Relaxed structures: Fd-3m ZnRh2O4(100) on F-43m InP(100)

1 cell of ZnRh2O4(100) on 2 of InP(100), with [01-1] along [001]; the film is strained by −2.1% and −2.1% in the plane and +2.5% along its normal. The learned potential PET-MAD placed the film on the substrate, for up to three pairs of terminations. DFT then relaxed up to 6 Å on each side of the interface, with the rest of the substrate held and the rest of the film rigid, and the same atoms of each slab alone.

The interface (16 In, 44 O, 16 P, 22 Rh and 11 Zn atoms), relaxed in r2SCAN+rVV10:
109
Lattice="4.162 4.162 0 -4.162 4.162 0 0 0 61.44" pbc="T T F"
P 0.004 6.188 6.927
In -1.606 6.25 8.75
In 1.603 6.253 8.76
P -2.086 4.17 10.161
P 2.081 4.167 10.158
In -0.003 0.025 11.657
In -0.002 4.137 11.652
P 0 2.081 13.121
P 0 6.243 13.121
In -2.081 2.081 14.592
In 2.081 2.081 14.592
P -2.081 4.162 16.064
P 2.081 4.162 16.064
In 0 0 17.535
In 0 4.162 17.535
P 0 2.081 19.007
P 0 6.243 19.007
In -2.081 2.081 20.478
In 2.081 2.081 20.478
P -2.081 4.162 21.95
P 2.081 4.162 21.95
In 0 0 23.421
In 0 4.162 23.421
P 0 2.081 24.893
P 0 6.243 24.893
In -2.079 2.164 26.357
In -2.082 6.167 26.392
P 1.925 4.186 27.698
P -2.158 4.149 27.922
In 3.925 4.26 29.177
In 0.573 4.787 29.735
Rh -1.864 3.917 30.242
O 2.289 5.978 30.405
O -1.813 5.981 30.606
P 0.81 2.077 30.737
Zn -0.345 7.144 31.455
O 0.451 1.666 32.295
O -1.553 3.739 32.331
Rh -1.644 1.73 32.438
Rh 0.492 3.758 32.357
O 2.508 3.871 32.642
O 0.54 5.818 32.621
Zn -2.524 4.75 33.663
O -1.65 1.688 34.518
O 0.51 3.884 34.595
Rh 2.536 3.825 34.669
Rh 0.474 5.891 34.672
O -3.748 3.769 34.792
O -1.554 5.957 34.806
Zn -0.57 2.778 35.77
O 2.599 3.766 36.719
O 0.407 5.95 36.718
Rh -3.7 3.818 36.847
Rh -1.62 5.899 36.847
O 0.518 1.686 36.977
O -1.675 3.867 36.976
Zn 1.501 4.859 37.937
O -3.647 3.873 38.898
O -1.67 5.841 38.898
Rh 0.463 1.737 39.026
Rh -1.618 3.816 39.026
O -1.566 1.792 39.156
O 0.412 3.761 39.156
Zn -0.578 6.939 40.115
O 0.407 1.788 41.077
O -1.563 3.766 41.077
Rh -1.62 1.737 41.205
Rh 0.462 3.818 41.205
O 2.488 3.867 41.334
O 0.518 5.848 41.335
Zn -2.661 4.859 42.295
O -1.67 1.679 43.256
O 0.515 3.873 43.256
Rh 2.544 3.816 43.384
Rh 0.463 5.899 43.384
O -3.75 3.761 43.514
O -1.566 5.954 43.514
Zn -0.578 2.777 44.473
O 2.599 3.766 45.436
O 0.407 5.95 45.435
Rh -3.7 3.818 45.563
Rh -1.62 5.899 45.564
O 0.518 1.686 45.694
O -1.675 3.867 45.692
Zn 1.501 4.859 46.653
O -3.647 3.873 47.615
O -1.67 5.841 47.614
Rh 0.463 1.737 47.743
Rh -1.618 3.816 47.743
O -1.566 1.792 47.872
O 0.412 3.761 47.873
Zn -0.57 6.929 48.837
O 0.409 1.784 49.782
O -1.558 3.753 49.782
Rh -1.621 1.729 49.926
Rh 0.461 3.816 49.915
O 2.478 3.885 50.027
O 0.526 5.841 50.039
Zn -2.759 4.732 50.982
O 0.492 3.825 51.94
O 2.454 5.769 52.006
Rh 2.528 3.718 52.101
Rh 0.412 5.867 52.144
O -1.625 5.904 52.178
O 0.346 7.858 52.166
Zn -0.426 2.504 53.068
O 0.037 5.839 54.027
Rh -1.761 6.195 54.167
O 0.608 2.203 54.55

The strained slab of Fd-3m ZnRh2O4(100) alone (44 O, 22 Rh and 11 Zn atoms), relaxed in r2SCAN+rVV10:
77
Lattice="4.162 4.162 0 -4.162 4.162 0 0 0 38.4" pbc="T T F"
O -1.207 5.681 6.982
Rh -1.378 3.872 7.315
O -1.737 2.059 7.471
Zn -0.995 6.755 8.447
Rh -1.736 1.783 9.347
O -1.706 3.836 9.286
O 0.244 1.857 9.379
Rh 0.272 3.842 9.418
O 2.347 3.913 9.509
O 0.386 5.894 9.559
Zn -2.852 4.953 10.528
O 0.47 3.879 11.451
O 2.421 5.84 11.454
Rh 2.475 3.822 11.575
Rh 0.398 5.902 11.583
O -1.633 5.949 11.713
O 0.339 7.917 11.722
Zn -0.646 2.76 12.663
O 2.544 3.763 13.629
O 0.352 5.946 13.628
Rh -3.755 3.814 13.756
Rh -1.674 5.895 13.757
O 0.464 1.682 13.886
O -1.729 3.864 13.885
Zn 1.447 4.855 14.846
O -3.701 3.869 15.808
O -1.725 5.837 15.807
Rh 0.409 1.733 15.936
Rh -1.672 3.812 15.936
O -1.621 1.788 16.065
O 0.357 3.757 16.066
Zn -0.632 6.936 17.024
O 0.352 1.784 17.986
O -1.618 3.763 17.987
Rh -1.674 1.733 18.115
Rh 0.407 3.814 18.114
O 2.433 3.863 18.243
O 0.464 5.844 18.245
Zn -2.715 4.855 19.204
O 0.461 3.869 20.166
O 2.437 5.837 20.165
Rh 2.49 3.812 20.294
Rh 0.409 5.895 20.294
O -1.621 5.95 20.423
O 0.357 7.919 20.424
Zn -0.632 2.773 21.383
O 2.544 3.763 22.345
O 0.352 5.946 22.344
Rh -3.755 3.814 22.472
Rh -1.674 5.895 22.473
O 0.464 1.682 22.603
O -1.729 3.864 22.602
Zn 1.447 4.855 23.563
O -3.701 3.869 24.524
O -1.725 5.837 24.523
Rh 0.409 1.733 24.652
Rh -1.672 3.812 24.652
O -1.621 1.788 24.782
O 0.357 3.757 24.782
Zn -0.625 6.925 25.747
O 0.355 1.78 26.692
O -1.612 3.749 26.692
Rh -1.676 1.725 26.836
Rh 0.407 3.812 26.825
O 2.424 3.881 26.937
O 0.472 5.837 26.948
Zn -2.813 4.728 27.892
O 0.437 3.821 28.849
O 2.399 5.765 28.915
Rh 2.474 3.714 29.011
O -1.679 5.901 29.088
Rh 0.358 5.863 29.053
O 0.292 7.855 29.076
Zn -0.48 2.5 29.978
O -0.017 5.835 30.937
Rh -1.815 6.191 31.077
O 0.554 2.2 31.46

The interface (16 In, 44 O, 16 P, 22 Rh and 11 Zn atoms), relaxed in r2SCAN+rVV10:
109
Lattice="4.162 4.162 0 -4.162 4.162 0 0 0 60.48" pbc="T T F"
In -0.001 0.005 7.186
P 0.001 2.387 7.393
P 0.001 5.946 7.391
In -2.08 6.242 8.946
In 2.078 6.242 8.947
P -2.088 4.161 10.434
P 2.088 4.16 10.435
In 0 0 11.898
In 0 4.162 11.898
P 0 2.081 13.37
P 0 6.243 13.37
In -2.081 2.081 14.841
In 2.081 2.081 14.841
P -2.081 4.162 16.313
P 2.081 4.162 16.313
In 0 0 17.784
In 0 4.162 17.784
P 0 2.081 19.256
P 0 6.243 19.256
In -2.081 2.081 20.727
In 2.081 2.081 20.727
P -2.081 4.162 22.199
P 2.081 4.162 22.199
In 0 0 23.67
In 0 4.162 23.67
P 0.137 6.207 25.144
P -0.221 2.097 25.168
In 2.031 2.17 26.227
In 1.959 6.25 27.073
P -2.77 4.404 28.157
O 0.424 6.016 28.731
Rh -1.656 6.582 28.676
P 3.232 4.537 28.763
O 0.59 2.62 29.226
In -0.508 4.325 29.501
Zn 1.232 7.064 30.233
Rh 2.837 4.445 31.062
O -1.368 6.534 31.142
Rh 0.754 2.361 31.243
O 0.73 4.402 31.228
O -1.344 2.315 31.333
O -3.499 4.443 31.373
Zn -0.408 5.471 32.471
O 0.65 2.224 33.285
O 2.808 4.423 33.268
Rh -1.385 2.285 33.409
Rh -3.49 4.371 33.419
O -1.464 4.308 33.574
O 0.762 6.52 33.574
Zn 1.745 3.342 34.499
O -1.445 2.334 35.471
O -3.423 4.304 35.47
Rh -1.393 4.359 35.599
Rh 0.687 6.44 35.599
O 0.636 4.416 35.729
O -1.344 6.385 35.728
Zn -0.352 1.237 36.689
O 0.63 6.389 37.65
O -1.338 4.413 37.65
Rh 0.687 4.361 37.778
Rh -1.395 6.442 37.778
O 0.742 2.331 37.908
O 2.712 4.309 37.908
Zn -2.434 3.32 38.867
O 0.739 4.304 39.829
O -1.445 6.496 39.829
Rh 0.687 2.278 39.957
Rh 2.769 4.359 39.957
O -1.344 2.223 40.086
O -3.526 4.416 40.087
Zn -0.352 5.399 41.047
O 0.63 2.227 42.008
O 2.824 4.413 42.008
Rh -1.395 2.28 42.136
Rh -3.475 4.361 42.136
O -1.45 4.309 42.267
O 0.742 6.493 42.266
Zn 1.728 3.32 43.225
O -1.445 2.334 44.188
O -3.423 4.304 44.187
Rh -1.393 4.359 44.315
Rh 0.687 6.44 44.316
O 0.636 4.416 44.446
O -1.344 6.385 44.444
Zn -0.352 1.237 45.405
O -1.338 4.413 46.367
O 0.63 6.389 46.366
Rh 0.687 4.361 46.495
Rh -1.395 6.442 46.495
O 0.742 2.331 46.624
O 2.712 4.309 46.625
Zn -2.445 3.328 47.589
O 0.735 4.307 48.534
O -1.459 6.502 48.534
Rh 0.68 2.276 48.678
Rh 2.767 4.359 48.667
O -1.326 2.214 48.779
O -3.532 4.423 48.791
Zn -0.48 5.301 49.734
O 2.775 4.389 50.692
O 0.558 2.189 50.758
Rh -1.493 2.264 50.853
O -1.515 4.244 50.919
Rh -3.506 4.309 50.896
O 0.693 6.435 50.93
Zn 1.455 3.472 51.82
O -3.534 3.935 52.779
Rh 0.984 6.299 52.919
O 1.154 4.506 53.302
